Relaxed structures from a DFT study of SiH3 adsorbed on Ni/Si-terminated NiSi(111) precovered with 5.2 CH3 per nm²

They can include metastable forms and reference structures, such as a clean host or a free molecule. Learned potentials proposed many of the starting structures, and made any amorphous part.

A slab (C6H21Ni42Si49), relaxed in rev-vdW-DF2 with the first 51 atoms held:
118
Lattice="12.2077 0 0 -3.6401 9.4845 0 0 0 25" pbc="T T F"
Si 10.925 0.632 6
Si 5.643 3.794 6
Si 0.36 6.955 6
Ni 10.224 2.833 6.214
Ni 4.942 5.995 6.214
Ni -0.341 9.156 6.214
Si 5.426 0.475 6.349
Si 0.144 3.637 6.349
Si 7.069 6.798 6.349
Si 1.746 1.488 6.425
Si 8.671 4.65 6.425
Si 3.389 7.811 6.425
Ni 3.874 2.291 6.56
Ni -1.409 5.453 6.56
Ni 5.516 8.614 6.56
Si 8.455 1.331 6.774
Si 3.172 4.492 6.774
Si -2.11 7.654 6.774
Ni 6.365 2.25 7.511
Ni 1.083 5.412 7.511
Ni 8.008 8.573 7.511
Ni -0.119 1.743 7.78
Ni 6.806 4.905 7.78
Ni 1.523 8.066 7.78
Si 9.998 2.662 8.517
Si 4.716 5.824 8.517
Si -0.567 8.985 8.517
Ni 2.372 1.702 8.731
Ni 9.297 4.863 8.731
Ni 4.015 8.025 8.731
Si 6.102 0.357 8.942
Si 4.499 2.505 8.866
Si 0.82 3.518 8.942
Si -0.783 5.667 8.866
Si 7.745 6.68 8.942
Si 6.142 8.828 8.866
Ni 8.229 1.16 9.077
Ni 2.947 4.321 9.077
Ni -2.336 7.483 9.077
Si 0.603 0.2 9.291
Si 7.528 3.361 9.291
Si 2.246 6.522 9.291
Ni 10.721 1.119 10.028
Ni 5.438 4.28 10.028
Ni 0.156 7.441 10.028
Ni 4.236 0.612 10.296
Ni -1.046 3.773 10.296
Ni 5.879 6.934 10.296
Si 2.147 1.531 11.033
Si 9.072 4.692 11.033
Si 3.789 7.854 11.033
Ni 1.424 3.726 11.235
Ni 8.373 6.915 11.206
Ni 6.721 0.599 11.257
Si 8.866 1.408 11.404
Si 5.158 2.401 11.393
Si 3.567 4.522 11.445
Si -1.7 7.696 11.424
Si 6.811 8.716 11.412
Si -0.135 5.55 11.455
Ni 2.025 6.325 11.538
Ni 0.389 0.035 11.561
Ni 7.325 3.231 11.624
Si 1.338 8.544 11.742
Si -0.357 2.232 11.821
Si 6.632 5.419 11.759
Ni 9.739 3.195 12.682
Ni 4.468 6.256 12.714
Ni -0.838 9.441 12.707
Ni 4.927 8.916 12.79
Ni 3.273 2.626 12.85
Ni -2.011 5.834 12.863
Ni 5.754 2.466 13.538
Si 6.525 0.237 13.609
Si 1.233 3.494 13.579
Ni 0.495 5.707 13.631
Si 8.192 6.726 13.565
Ni 7.353 8.891 13.612
Si 2.557 6.568 13.845
Si 0.896 0.14 13.886
Si 9.412 1.212 13.924
Ni 6.48 5.014 13.903
Ni 1.104 8.226 13.893
Ni -0.614 1.976 14.045
Si 7.833 3.075 14.105
Si 4.287 4.263 14.134
Si -1.035 7.456 14.2
Si 4.185 1 14.302
Si -1.155 4.275 14.347
Si 5.813 7.307 14.293
H 11.343 2.015 15.654
C 7.567 4.059 15.763
H 6.749 4.843 15.76
Si 0.411 1.088 15.954
C 3.825 4.373 16
H 8.459 4.563 16.143
C -1.433 7.62 16.075
C 4.193 1.017 16.214
H 2.832 3.942 16.19
C -1.359 4.348 16.25
C 5.479 7.554 16.154
H -2.46 7.319 16.328
H 4.399 7.687 16.326
H 3.823 5.412 16.353
H -1.294 8.659 16.396
H 5.085 1.582 16.523
H 7.198 3.318 16.492
H 5.995 8.468 16.485
H 10.277 3.488 16.626
H 4.567 3.811 16.588
H -1.847 5.267 16.585
H -0.715 7.002 16.635
H 0.655 9.481 16.609
H 3.31 1.489 16.661
H 1.33 1.978 16.733
H -0.353 4.314 16.697
H 5.835 6.716 16.771
H 11.959 0.137 16.903
